Relaxed surfaces of TiRu2Ga2 (I4/mmm)

Miller indices refer to the conventional cell with roughly a = 3.1 Å, c = 14.3 Å. A slab's termination, or an adsorbate's site, needn't be the most stable one. Unless it was free, the lattice is the bulk crystal's, which may come from another functional.

A (001) slab (4 Ga, 4 Ru and 2 Ti atoms), relaxed in r2SCAN:
10
Lattice="3.1381 0 0 0 3.1381 0 0 0 27.5331" pbc="T T F"
Ga 0 0 7.375
Ru 1.569 1.569 8.652
Ti 0 0 10.188
Ru 1.569 1.569 11.703
Ga 0 0 13.024
Ga 1.569 1.569 14.509
Ru 0 0 15.83
Ti 1.569 1.569 17.345
Ru 0 0 18.881
Ga 1.569 1.569 20.158
